Relaxed surfaces of Ca2AuZn5 (Cmcm)

Miller indices refer to the conventional cell with roughly a = 4.4 Å, b = 16.3 Å, c = 9.2 Å. A slab's termination, or an adsorbate's site, needn't be the most stable one. Unless it was free, the lattice is the bulk crystal's, which may come from another functional.

A (131) slab (8 Au, 16 Ca and 40 Zn atoms), relaxed in r2SCAN with the first 25 atoms held:
64
Lattice="9.9928 0 0 -2.8031 9.9553 0 0 0 28.0367" pbc="T T F"
Zn 0.351 0.203 11.919
Ca 8.286 2.581 11.937
Au 7.352 5.56 12.182
Zn 5.473 3.727 12.399
Ca 4.387 6.862 12.441
Zn 6.103 0.043 12.484
Au 1.421 8.165 12.7
Ca 3.29 1.189 12.946
Zn 1.233 3.566 12.963
Zn 3.478 4.198 13.835
Zn 5.483 9.941 13.818
Zn -0.762 4.785 13.858
Ca -1.544 8.006 14.018
Zn 0.477 1.272 14.179
Zn 6.229 1.859 14.202
Zn 1.421 6.071 14.218
Zn 8.475 2.491 15.073
Ca 6.418 4.868 15.091
Au 5.483 7.848 15.337
Zn 4.234 2.33 15.638
Zn 3.605 6.015 15.553
Ca 2.518 9.15 15.595
Au 2.356 0.497 15.854
Ca 1.421 3.477 16.1
Zn -0.636 5.854 16.118
Zn -0.784 5.47 7.902
Zn 1.392 6.708 8.058
Ca 2.124 3.694 8.202
Zn 7.584 7.27 8.305
Zn -0.282 8.516 8.511
Ca -0.036 0.336 8.698
Au -0.838 3.254 9.124
Zn 5.295 7.677 9.25
Zn 7.179 1.57 9.354
Ca 6.249 4.722 9.43
Zn 2.902 0.992 9.559
Au 3.353 6.025 9.587
Ca 2.516 9.023 9.691
Zn 5.013 2.054 10.474
Zn 1.124 2.386 10.724
Zn 7.31 7.758 10.867
Ca 0.317 5.775 10.959
Zn -0.441 8.905 11.024
Zn 5.266 9.555 10.983
Zn 3.225 3.911 11.138
Zn 6.444 2.237 16.94
Ca 9.379 0.301 17.02
Zn 1.632 6.46 17.065
Zn 7.336 7.119 17.055
Zn -0.411 8.294 17.24
Zn 8.614 3.498 17.407
Zn 4.485 4.129 17.386
Zn 6.704 4.884 18.241
Au 6.368 0.06 18.337
Ca 4.472 7.05 18.351
Ca 3.559 1.378 18.613
Zn 2.456 4.587 18.725
Zn 1.703 8.291 18.778
Au 0.642 2.733 18.87
Ca -0.389 5.666 19.328
Zn 7.363 7.854 19.454
Zn 5.523 9.604 19.861
Zn 0.731 0.468 19.972
Zn -0.364 8.693 19.975

A (130) slab (8 Au, 16 Ca and 40 Zn atoms), relaxed in r2SCAN:
64
Lattice="9.0101 0 0 0 10.3424 0 0 0 28.1275" pbc="T T F"
Ca 2.253 7.726 7.615
Zn 5.499 7.926 7.649
Zn 8.016 7.926 7.649
Au 2.253 0.823 8.196
Zn 6.758 10.259 8.562
Zn 0.188 9.804 8.792
Zn 4.317 9.804 8.792
Zn 4.628 5.985 9.012
Zn 8.887 5.985 9.012
Ca 0.092 2.845 9.187
Ca 4.413 2.845 9.187
Zn 2.253 5.432 9.765
Au 6.758 4.794 10.01
Zn 0.997 7.815 10.452
Zn 3.508 7.815 10.452
Ca 6.758 7.795 10.501
Zn 5.499 0.378 10.854
Zn 8.016 0.378 10.854
Ca 2.253 0.245 11.046
Au 2.253 3.39 11.34
Zn 6.758 2.769 11.67
Zn 0.167 2.085 12.295
Zn 4.338 2.085 12.295
Ca 0.011 5.449 12.372
Ca 4.494 5.449 12.372
Zn 4.66 8.708 12.507
Zn 8.855 8.708 12.507
Zn 2.253 8.085 13.011
Au 6.758 7.482 13.518
Ca 6.758 0.257 13.721
Zn 1.009 0.087 13.91
Zn 3.496 0.087 13.91
Zn 5.514 3.112 14.217
Zn 8.001 3.112 14.217
Ca 2.253 2.942 14.406
Au 2.253 6.06 14.61
Zn 6.758 5.456 15.117
Zn 0.155 4.833 15.621
Zn 4.35 4.833 15.621
Zn 4.672 1.115 15.833
Zn 8.844 1.115 15.833
Ca 4.516 8.093 15.755
Ca 8.999 8.093 15.755
Zn 2.253 0.431 16.457
Au 6.758 10.152 16.787
Ca 6.758 2.955 17.081
Zn 0.994 2.821 17.273
Zn 3.511 2.821 17.273
Ca 2.253 5.747 17.627
Zn 5.502 5.727 17.676
Zn 8.013 5.727 17.676
Au 2.253 8.748 18.118
Zn 6.758 8.11 18.363
Ca 4.597 0.354 18.941
Ca 8.918 0.354 18.941
Zn 0.123 7.557 19.115
Zn 4.382 7.557 19.115
Zn 4.693 3.737 19.335
Zn 8.822 3.737 19.335
Zn 2.253 3.283 19.565
Au 6.758 2.377 19.932
Zn 0.994 5.616 20.478
Zn 3.511 5.616 20.478
Ca 6.758 5.816 20.512
